Relaxed crystal structures

Hg2GeBi4 (I4/mmm), relaxed in r2SCAN+rVV10:
{"group": "I4/mmm", "cell": {"a": 3.251, "c": 38.752}, "sites": [["Hg", "4e", 0, 0, 0.2777], ["Ge", "2a", 0, 0, 0], ["Bi", "4e", 0, 0, 0.355], ["Bi", "4e", 0, 0, 0.4389]]}

Hg2GeBi4 (R3m), relaxed in r2SCAN+rVV10:
{"group": "R3m", "cell": {"a": 4.399, "c": 79.243}, "sites": [["Bi", "3a", 0, 0, 0.3333], ["Ge", "3a", 0, 0, 0.0152], ["Ge", "3a", 0, 0, 0.046], ["Bi", "3a", 0, 0, 0.7276], ["Bi", "3a", 0, 0, 0.4268], ["Bi", "3a", 0, 0, 0.1146], ["Bi", "3a", 0, 0, 0.8132], ["Bi", "3a", 0, 0, 0.5011], ["Bi", "3a", 0, 0, 0.199], ["Bi", "3a", 0, 0, 0.8872], ["Hg", "3a", 0, 0, 0.5803], ["Hg", "3a", 0, 0, 0.2663], ["Hg", "3a", 0, 0, 0.9529], ["Hg", "3a", 0, 0, 0.6392]]}

Hg2GeBi4 (P3m1), relaxed in r2SCAN+rVV10:
{"group": "P3m1", "cell": {"a": 4.397, "c": 130.508}, "sites": [["Bi", "1b", "1/3", "2/3", 0], ["Ge", "1a", 0, 0, 0.0096], ["Ge", "1a", 0, 0, 0.0286], ["Ge", "1b", "1/3", "2/3", 0.0337], ["Ge", "1b", "1/3", "2/3", 0.0526], ["Ge", "1c", "2/3", "1/3", 0.0578], ["Ge", "1c", "2/3", "1/3", 0.0767], ["Ge", "1a", 0, 0, 0.0819], ["Ge", "1a", 0, 0, 0.1008], ["Ge", "1b", "1/3", "2/3", 0.1058], ["Ge", "1b", "1/3", "2/3", 0.1247], ["Bi", "1c", "2/3", "1/3", 0.1338], ["Bi", "1a", 0, 0, 0.1537], ["Bi", "1b", "1/3", "2/3", 0.1665], ["Bi", "1c", "2/3", "1/3", 0.186], ["Bi", "1a", 0, 0, 0.1988], ["Bi", "1b", "1/3", "2/3", 0.2181], ["Bi", "1c", "2/3", "1/3", 0.2309], ["Bi", "1a", 0, 0, 0.2502], ["Bi", "1b", "1/3", "2/3", 0.2629], ["Bi", "1c", "2/3", "1/3", 0.2822], ["Bi", "1a", 0, 0, 0.295], ["Bi", "1b", "1/3", "2/3", 0.3142], ["Bi", "1c", "2/3", "1/3", 0.327], ["Bi", "1a", 0, 0, 0.3463], ["Bi", "1b", "1/3", "2/3", 0.359], ["Bi", "1c", "2/3", "1/3", 0.3783], ["Bi", "1a", 0, 0, 0.391], ["Bi", "1b", "1/3", "2/3", 0.4103], ["Bi", "1c", "2/3", "1/3", 0.4231], ["Bi", "1a", 0, 0, 0.4424], ["Bi", "1b", "1/3", "2/3", 0.4551], ["Bi", "1c", "2/3", "1/3", 0.4744], ["Bi", "1a", 0, 0, 0.4871], ["Bi", "1b", "1/3", "2/3", 0.5064], ["Bi", "1c", "2/3", "1/3", 0.5192], ["Bi", "1a", 0, 0, 0.5385], ["Bi", "1b", "1/3", "2/3", 0.5512], ["Bi", "1c", "2/3", "1/3", 0.5705], ["Bi", "1a", 0, 0, 0.5833], ["Bi", "1b", "1/3", "2/3", 0.6026], ["Bi", "1c", "2/3", "1/3", 0.6153], ["Bi", "1a", 0, 0, 0.6346], ["Bi", "1b", "1/3", "2/3", 0.6474], ["Bi", "1c", "2/3", "1/3", 0.6666], ["Bi", "1a", 0, 0, 0.6794], ["Bi", "1b", "1/3", "2/3", 0.6985], ["Bi", "1c", "2/3", "1/3", 0.7114], ["Bi", "1a", 0, 0, 0.7302], ["Bi", "1b", "1/3", "2/3", 0.7433], ["Hg", "1c", "2/3", "1/3", 0.7593], ["Hg", "1a", 0, 0, 0.7709], ["Hg", "1b", "1/3", "2/3", 0.7827], ["Hg", "1c", "2/3", "1/3", 0.7944], ["Hg", "1a", 0, 0, 0.806], ["Hg", "1b", "1/3", "2/3", 0.8177], ["Hg", "1c", "2/3", "1/3", 0.8295], ["Hg", "1a", 0, 0, 0.8412], ["Hg", "1b", "1/3", "2/3", 0.853], ["Hg", "1c", "2/3", "1/3", 0.8648], ["Hg", "1a", 0, 0, 0.8766], ["Hg", "1b", "1/3", "2/3", 0.8883], ["Hg", "1c", "2/3", "1/3", 0.9001], ["Hg", "1a", 0, 0, 0.9119], ["Hg", "1b", "1/3", "2/3", 0.9236], ["Hg", "1c", "2/3", "1/3", 0.9352], ["Hg", "1a", 0, 0, 0.9468], ["Hg", "1b", "1/3", "2/3", 0.9585], ["Hg", "1c", "2/3", "1/3", 0.9705], ["Hg", "1a", 0, 0, 0.9821]]}

Hg2GeBi4 (P21/m), relaxed in r2SCAN+rVV10:
{"group": "P2_1/m", "cell": {"a": 5.192, "b": 4.335, "c": 98.167, "beta": 92.23}, "sites": [["Ge", "2e", 0.1185, 0.25, 0], ["Ge", "2e", 0.3979, 0.25, 0.0206], ["Ge", "2e", 0.6321, 0.75, 0.0206], ["Ge", "2e", 0.1518, 0.25, 0.0412], ["Ge", "2e", 0.9084, 0.75, 0.0412], ["Bi", "2e", 0.3489, 0.25, 0.0679], ["Bi", "2e", 0.7508, 0.75, 0.0679], ["Bi", "2e", 0.8772, 0.75, 0.1037], ["Bi", "2e", 0.2789, 0.25, 0.1036], ["Bi", "2e", 0.398, 0.25, 0.1354], ["Bi", "2e", 0.8079, 0.75, 0.1354], ["Bi", "2e", 0.928, 0.75, 0.169], ["Bi", "2e", 0.3309, 0.25, 0.1688], ["Bi", "2e", 0.4525, 0.25, 0.2014], ["Bi", "2e", 0.8587, 0.75, 0.2014], ["Bi", "2e", 0.9806, 0.75, 0.2345], ["Bi", "2e", 0.3852, 0.25, 0.2343], ["Bi", "2e", 0.5076, 0.25, 0.2671], ["Bi", "2e", 0.9139, 0.75, 0.2672], ["Bi", "2e", 0.0378, 0.75, 0.3], ["Bi", "2e", 0.4407, 0.25, 0.2996], ["Bi", "2e", 0.5674, 0.25, 0.3329], ["Bi", "2e", -0.0229, 0.75, 0.3332], ["Bi", "2e", 0.095, 0.75, 0.3654], ["Bi", "2e", 0.4998, 0.25, 0.3646], ["Hg", "2e", 0.8878, 0.25, 0.391], ["Hg", "2e", 0.2816, 0.75, 0.3984], ["Hg", "2e", 0.5432, 0.25, 0.4138], ["Hg", "2e", 0.901, 0.75, 0.4229], ["Hg", "2e", 0.206, 0.25, 0.4364], ["Hg", "2e", 0.5388, 0.75, 0.4477], ["Hg", "2e", 0.8686, 0.25, 0.4589], ["Hg", "2e", 0.1801, 0.75, 0.4718], ["Hg", "2e", 0.5247, 0.25, 0.4817], ["Hg", "2e", 0.8255, 0.75, 0.4952]]}

Hg2GeBi4 (Pm), relaxed in r2SCAN+rVV10:
{"group": "Pm", "cell": {"a": 7.875, "b": 4.386, "c": 51.05, "beta": 91.1}, "sites": [["Bi", "1b", 0.193, 0.5, 0], ["Bi", "1b", 0.7938, 0.5, -0.0014], ["Ge", "1a", 0.2367, 0, 0.0329], ["Ge", "1a", 0.7533, 0, 0.0314], ["Ge", "1a", -0.0046, 0, 0.0621], ["Ge", "1a", 0.501, 0, 0.0584], ["Ge", "1b", -0.0009, 0.5, 0.0877], ["Ge", "1b", 0.504, 0.5, 0.0837], ["Ge", "1b", 0.2647, 0.5, 0.1131], ["Ge", "1b", 0.7448, 0.5, 0.1145], ["Bi", "1a", 0.3076, 0, 0.146], ["Bi", "1a", 0.7015, 0, 0.1472], ["Bi", "1a", 0.0172, 0, 0.1996], ["Bi", "1b", 0.5111, 0.5, 0.2003], ["Bi", "1a", 0.3491, 0, 0.2328], ["Bi", "1b", 0.848, 0.5, 0.2315], ["Bi", "1a", 0.6809, 0, 0.2806], ["Bi", "1b", 0.179, 0.5, 0.2809], ["Bi", "1a", 0.0144, 0, 0.313], ["Bi", "1b", 0.5148, 0.5, 0.3126], ["Bi", "1a", 0.3445, 0, 0.361], ["Bi", "1b", 0.8437, 0.5, 0.3611], ["Bi", "1a", 0.6788, 0, 0.3932], ["Bi", "1b", 0.179, 0.5, 0.393], ["Bi", "1a", 0.0079, 0, 0.4412], ["Bi", "1b", 0.5076, 0.5, 0.4412], ["Bi", "1a", 0.3426, 0, 0.4733], ["Bi", "1b", 0.8426, 0.5, 0.4732], ["Bi", "1a", 0.6713, 0, 0.5212], ["Bi", "1b", 0.1713, 0.5, 0.5212], ["Bi", "1a", 0.0062, 0, 0.5533], ["Bi", "1b", 0.5059, 0.5, 0.5533], ["Bi", "1a", 0.3349, 0, 0.6011], ["Bi", "1b", 0.8351, 0.5, 0.601], ["Bi", "1a", 0.6701, 0, 0.6333], ["Bi", "1b", 0.1692, 0.5, 0.6333], ["Bi", "1a", -0.002, 0, 0.6807], ["Bi", "1b", 0.4996, 0.5, 0.6803], ["Bi", "1a", 0.3343, 0, 0.7131], ["Bi", "1b", 0.8321, 0.5, 0.7134], ["Hg", "1a", 0.6599, 0, 0.7535], ["Hg", "1b", 0.167, 0.5, 0.7528], ["Hg", "1a", -0.0056, 0, 0.7809], ["Hg", "1b", 0.4939, 0.5, 0.7829], ["Hg", "1a", 0.3192, 0, 0.8115], ["Hg", "1b", 0.8325, 0.5, 0.8109], ["Hg", "1a", 0.6569, 0, 0.8383], ["Hg", "1b", 0.1564, 0.5, 0.8412], ["Hg", "1a", -0.0212, 0, 0.8691], ["Hg", "1b", 0.4977, 0.5, 0.8675], ["Hg", "1a", 0.3235, 0, 0.8948], ["Hg", "1b", 0.8159, 0.5, 0.8993], ["Hg", "1a", 0.6401, 0, 0.9285], ["Hg", "1b", 0.1621, 0.5, 0.9248], ["Hg", "1a", -0.0142, 0, 0.9545], ["Hg", "1b", 0.481, 0.5, 0.9576]]}

Hg2GeBi4 (P-42m), relaxed in r2SCAN+rVV10:
{"group": "P-42m", "cell": {"a": 6.945, "c": 4.854}, "sites": [["Hg", "2e", 0.5, 0, 0], ["Ge", "1a", 0, 0, 0], ["Bi", "4n", 0.2156, 0.2156, 0.3925]]}

Hg2GeBi4 (Pm), relaxed in r2SCAN+rVV10:
{"group": "Pm", "cell": {"a": 7.867, "b": 4.357, "c": 64.479, "beta": 94.73}, "sites": [["Bi", "1b", 0.31, 0.5, 0], ["Bi", "1b", 0.7077, 0.5, 0.0012], ["Ge", "1b", 0.2009, 0.5, 0.0397], ["Ge", "1b", 0.8789, 0.5, 0.0402], ["Ge", "1a", 0.2856, 0, 0.0585], ["Ge", "1a", 0.82, 0, 0.0587], ["Ge", "1a", 0.0702, 0, 0.0839], ["Ge", "1a", 0.5659, 0, 0.0781], ["Ge", "1b", 0.0833, 0.5, 0.1038], ["Ge", "1b", 0.5806, 0.5, 0.0987], ["Ge", "1b", 0.3608, 0.5, 0.1233], ["Ge", "1b", 0.8331, 0.5, 0.1236], ["Bi", "1a", 0.4164, 0, 0.1495], ["Bi", "1a", 0.8091, 0, 0.1499], ["Bi", "1a", 0.1452, 0, 0.1924], ["Bi", "1b", 0.6392, 0.5, 0.1929], ["Bi", "1a", 0.4902, 0, 0.2188], ["Bi", "1b", 0.9888, 0.5, 0.2178], ["Bi", "1a", 0.8407, 0, 0.2571], ["Bi", "1b", 0.3385, 0.5, 0.2573], ["Bi", "1a", 0.1868, 0, 0.2829], ["Bi", "1b", 0.6869, 0.5, 0.2826], ["Bi", "1a", 0.5358, 0, 0.3213], ["Bi", "1b", 1.035, 0.5, 0.3213], ["Bi", "1a", 0.8825, 0, 0.3469], ["Bi", "1b", 0.3826, 0.5, 0.3468], ["Bi", "1a", 0.2305, 0, 0.3853], ["Bi", "1b", 0.7304, 0.5, 0.3853], ["Bi", "1a", 0.5776, 0, 0.4109], ["Bi", "1b", 0.0778, 0.5, 0.4109], ["Bi", "1a", 0.9252, 0, 0.4493], ["Bi", "1b", 0.4252, 0.5, 0.4493], ["Bi", "1a", 0.2725, 0, 0.4749], ["Bi", "1b", 0.7725, 0.5, 0.4749], ["Bi", "1a", 0.6195, 0, 0.5133], ["Bi", "1b", 0.1195, 0.5, 0.5133], ["Bi", "1a", 0.9671, 0, 0.5388], ["Bi", "1b", 0.4669, 0.5, 0.5388], ["Bi", "1a", 0.3136, 0, 0.5772], ["Bi", "1b", 0.8135, 0.5, 0.5772], ["Bi", "1a", 0.6613, 0, 0.6028], ["Bi", "1b", 0.1609, 0.5, 0.6028], ["Bi", "1a", 1.0071, 0, 0.6411], ["Bi", "1b", 0.5072, 0.5, 0.641], ["Bi", "1a", 0.355, 0, 0.6667], ["Bi", "1b", 0.8543, 0.5, 0.6668], ["Bi", "1a", 0.701, 0, 0.7045], ["Bi", "1b", 0.2016, 0.5, 0.7045], ["Bi", "1a", 0.0491, 0, 0.7305], ["Bi", "1b", 0.5486, 0.5, 0.7306], ["Hg", "1a", 0.3928, 0, 0.7625], ["Hg", "1b", 0.8952, 0.5, 0.7626], ["Hg", "1a", 0.7346, 0, 0.7854], ["Hg", "1b", 0.2359, 0.5, 0.7859], ["Hg", "1a", 0.0765, 0, 0.8092], ["Hg", "1b", 0.5792, 0.5, 0.809], ["Hg", "1a", 0.4213, 0, 0.8319], ["Hg", "1b", 0.9189, 0.5, 0.8322], ["Hg", "1a", 0.7643, 0, 0.8553], ["Hg", "1b", 0.2603, 0.5, 0.8546], ["Hg", "1a", 0.1085, 0, 0.8784], ["Hg", "1b", 0.6, 0.5, 0.8773], ["Hg", "1a", 0.4554, 0, 0.9014], ["Hg", "1b", 0.9385, 0.5, 0.9007], ["Hg", "1a", 0.7985, 0, 0.9257], ["Hg", "1b", 0.2818, 0.5, 0.9232], ["Hg", "1a", 0.1459, 0, 0.9488], ["Hg", "1b", 0.622, 0.5, 0.9466], ["Hg", "1a", 0.4864, 0, 0.9724], ["Hg", "1b", 0.9779, 0.5, 0.9703]]}

Hg2GeBi4 (P21/m), relaxed in r2SCAN+rVV10:
{"group": "P2_1/m", "cell": {"a": 7.913, "b": 4.378, "c": 50.83, "beta": 91.79}, "sites": [["Ge", "2e", 0.7503, 0.75, 0.0143], ["Ge", "2e", 0.2549, 0.75, 0.0114], ["Ge", "2e", 0.0145, 0.75, 0.0404], ["Ge", "2e", 0.5016, 0.75, 0.0417], ["Bi", "2e", 0.0621, 0.25, 0.0735], ["Bi", "2e", 0.4627, 0.25, 0.0748], ["Hg", "2e", 0.7744, 0.25, 0.1136], ["Hg", "2e", 0.2705, 0.75, 0.1187], ["Hg", "2e", 0.0816, 0.25, 0.1481], ["Hg", "2e", 0.6222, 0.75, 0.1429], ["Hg", "2e", 0.4353, 0.25, 0.1707], ["Hg", "2e", 0.9265, 0.75, 0.1798], ["Hg", "2e", 0.7409, 0.25, 0.2052], ["Hg", "2e", 0.2769, 0.75, 0.2021], ["Bi", "2e", 0.0905, 0.25, 0.2427], ["Bi", "2e", 0.5836, 0.75, 0.2446], ["Bi", "2e", 0.4189, 0.25, 0.2773], ["Bi", "2e", 0.9278, 0.75, 0.2757], ["Bi", "2e", 0.7534, 0.25, 0.3234], ["Bi", "2e", 0.2497, 0.75, 0.3239], ["Bi", "2e", 0.0876, 0.25, 0.3563], ["Bi", "2e", 0.5898, 0.75, 0.3557], ["Bi", "2e", 0.4167, 0.25, 0.4037], ["Bi", "2e", 0.9155, 0.75, 0.4038], ["Bi", "2e", 0.7536, 0.25, 0.4361], ["Bi", "2e", 0.254, 0.75, 0.4359], ["Bi", "2e", 0.0813, 0.25, 0.4839], ["Bi", "2e", 0.581, 0.75, 0.4839]]}

Hg2GeBi4 (Pm), relaxed in r2SCAN+rVV10:
{"group": "Pm", "cell": {"a": 5.199, "b": 4.334, "c": 98.137, "beta": 92.2}, "sites": [["Ge", "1a", 0.1185, 0, 0], ["Ge", "1b", 0.8814, 0.5, 0], ["Ge", "1a", 0.3978, 0, 0.0206], ["Ge", "1b", 0.6321, 0.5, 0.0206], ["Ge", "1a", 0.1515, 0, 0.0412], ["Ge", "1b", 0.9084, 0.5, 0.0412], ["Ge", "1b", 0.6021, 0.5, 0.9794], ["Ge", "1a", 0.3679, 0, 0.9794], ["Ge", "1b", 0.8483, 0.5, 0.9588], ["Ge", "1a", 0.0916, 0, 0.9588], ["Bi", "1a", 0.3488, 0, 0.0679], ["Bi", "1b", 0.7502, 0.5, 0.0679], ["Bi", "1b", 0.6511, 0.5, 0.9321], ["Bi", "1a", 0.2497, 0, 0.9322], ["Bi", "1b", 0.8791, 0.5, 0.1037], ["Bi", "1a", 0.2804, 0, 0.1037], ["Bi", "1a", 0.399, 0, 0.1353], ["Bi", "1b", 0.8085, 0.5, 0.1353], ["Bi", "1b", 0.9289, 0.5, 0.169], ["Bi", "1a", 0.3309, 0, 0.169], ["Bi", "1a", 0.4515, 0, 0.2014], ["Bi", "1b", 0.8575, 0.5, 0.2014], ["Bi", "1b", 0.978, 0.5, 0.2344], ["Bi", "1a", 0.3825, 0, 0.2344], ["Bi", "1a", 0.5035, 0, 0.2671], ["Bi", "1b", 0.9074, 0.5, 0.267], ["Bi", "1b", 0.0295, 0.5, 0.3], ["Bi", "1a", 0.436, 0, 0.3001], ["Bi", "1a", 0.5574, 0, 0.3326], ["Bi", "1b", 0.9596, 0.5, 0.3324], ["Bi", "1b", 0.086, 0.5, 0.366], ["Bi", "1a", 0.495, 0, 0.3662], ["Bi", "1a", 0.6108, 0, 0.3981], ["Bi", "1b", 0.0161, 0.5, 0.3976], ["Hg", "1b", 0.4146, 0.5, 0.4237], ["Hg", "1a", 0.8053, 0, 0.4316], ["Hg", "1b", 0.0748, 0.5, 0.4467], ["Hg", "1a", 0.4295, 0, 0.4561], ["Hg", "1b", 0.7364, 0.5, 0.4693], ["Hg", "1a", 0.0667, 0, 0.4806], ["Hg", "1b", 0.3956, 0.5, 0.4918], ["Hg", "1a", 0.7065, 0, 0.5045], ["Hg", "1b", 0.0498, 0.5, 0.5145], ["Hg", "1a", 0.3523, 0, 0.5279], ["Hg", "1b", 0.7003, 0.5, 0.5376], ["Hg", "1a", 0.0028, 0, 0.5511], ["Hg", "1b", 0.3461, 0.5, 0.561], ["Hg", "1a", 0.6568, 0, 0.5738], ["Hg", "1b", 0.9857, 0.5, 0.5849], ["Hg", "1a", 0.3155, 0, 0.5962], ["Hg", "1b", 0.6226, 0.5, 0.6095], ["Hg", "1a", 0.9774, 0, 0.6188], ["Hg", "1b", 0.2473, 0.5, 0.634], ["Hg", "1a", 0.6377, 0, 0.6419], ["Bi", "1b", 0.4403, 0.5, 0.6675], ["Bi", "1a", 0.0353, 0, 0.668], ["Bi", "1a", 0.9654, 0, 0.6996], ["Bi", "1b", 0.5559, 0.5, 0.6994], ["Bi", "1b", 0.4934, 0.5, 0.733], ["Bi", "1a", 0.0913, 0, 0.7332], ["Bi", "1a", 0.021, 0, 0.7656], ["Bi", "1b", 0.6147, 0.5, 0.7655], ["Bi", "1b", 0.5474, 0.5, 0.7985], ["Bi", "1a", 0.142, 0, 0.7986], ["Bi", "1a", 0.0708, 0, 0.8311], ["Bi", "1b", 0.6684, 0.5, 0.831], ["Bi", "1b", 0.6008, 0.5, 0.8646], ["Bi", "1a", 0.191, 0, 0.8647], ["Bi", "1a", 0.1207, 0, 0.8963], ["Bi", "1b", 0.7194, 0.5, 0.8963]]}

Hg2GeBi4 (R-3m), relaxed in r2SCAN+rVV10:
{"group": "R-3m", "cell": {"a": 4.392, "c": 157.115}, "sites": [["Hg", "6c", 0, 0, 0.018], ["Hg", "6c", 0, 0, 0.0473], ["Hg", "6c", 0, 0, 0.2958], ["Hg", "6c", 0, 0, 0.3608], ["Ge", "6c", 0, 0, 0.1687], ["Ge", "6c", 0, 0, 0.1843], ["Bi", "6c", 0, 0, 0.0874], ["Bi", "6c", 0, 0, 0.1248], ["Bi", "6c", 0, 0, 0.2191], ["Bi", "6c", 0, 0, 0.2618], ["Bi", "6c", 0, 0, 0.3276], ["Bi", "6c", 0, 0, 0.394], ["Bi", "6c", 0, 0, 0.4314], ["Bi", "6c", 0, 0, 0.4748]]}
